Relaxed structures: P21 Te2O5(001) on Pmn21 Te2SO7(110)

2 cells of Te2O5(001) on 1 of Te2SO7(110), with [010] along [001]; the film is strained by +4.5% and −1.8% in the plane and −0.4% along its normal. The learned potential PET-MAD placed the film on the substrate, for up to three pairs of terminations. DFT then relaxed up to 6 Å on each side of the interface, with the rest of the substrate held and the rest of the film rigid, and the same atoms of each slab alone.

The strained slab of P21 Te2O5(001) alone (60 O and 24 Te atoms), relaxed in r2SCAN+rVV10:
84
Lattice="4.5979 0 0 0 11.2205 0 0 0 36" pbc="T T F"
O 2.361 3.714 6.612
O 2.361 9.324 6.613
Te 3.893 3.264 7.407
Te 3.893 8.874 7.407
O 3.304 1.855 8.643
O 3.304 7.465 8.643
O 3.827 4.684 8.739
O 3.827 10.295 8.74
O 1.238 3.271 9.615
O 1.238 8.882 9.615
O 1.26 0.48 9.66
O 1.259 6.09 9.659
Te 2.419 1.864 10.316
Te 2.419 7.474 10.316
Te 0.139 4.695 10.426
Te 0.139 10.305 10.427
O 3.556 0.485 11.089
O 3.52 3.287 11.111
O 3.556 6.096 11.09
O 3.519 8.898 11.111
O 1.485 1.946 11.977
O 1.485 7.556 11.977
O 0.963 4.683 12.115
O 0.964 10.293 12.115
Te 1.841 3.276 13.326
Te 1.841 8.886 13.326
O 0.194 2.91 14.111
O 0.194 8.52 14.111
O 2.495 1.485 14.298
O 2.495 7.096 14.298
Te 4.141 1.115 15.079
Te 4.141 6.725 15.079
O 3.227 5.295 16.253
O 3.227 10.906 16.253
O 3.784 2.487 16.406
O 3.784 8.097 16.406
O 1.153 1.09 17.26
O 1.211 3.918 17.294
O 1.153 6.7 17.26
O 1.211 9.528 17.294
Te 2.385 5.305 17.922
Te 2.385 10.915 17.922
Te 0.088 2.531 18.083
Te 0.088 8.142 18.083
O 3.457 1.133 18.748
O 3.502 3.913 18.705
O 3.457 6.743 18.748
O 3.502 9.523 18.705
O 1.483 5.351 19.597
O 1.483 10.961 19.597
O 0.931 2.547 19.751
O 0.931 8.157 19.751
Te 1.841 1.115 20.921
Te 1.841 6.725 20.921
O 0.194 0.749 21.706
O 0.194 6.359 21.706
O 2.495 4.935 21.893
O 2.495 10.545 21.893
Te 4.141 4.564 22.674
Te 4.141 10.174 22.674
O 3.227 3.135 23.849
O 3.227 8.745 23.849
O 3.748 0.275 24.034
O 3.748 5.886 24.034
O 1.216 1.748 24.893
O 1.205 4.55 24.875
O 1.216 7.358 24.893
O 1.205 10.16 24.875
Te 2.416 3.134 25.558
Te 2.416 8.744 25.558
Te 0.105 0.355 25.694
Te 0.105 5.966 25.694
O 3.519 1.727 26.353
O 3.519 4.548 26.398
O 3.519 7.337 26.353
O 3.519 10.159 26.398
O 1.486 3.149 27.247
O 1.486 8.759 27.247
O 0.981 0.384 27.381
O 0.981 5.994 27.381
Te 1.661 4.575 28.584
Te 1.661 10.186 28.584
O 0.171 4.156 29.491
O 0.171 9.766 29.491
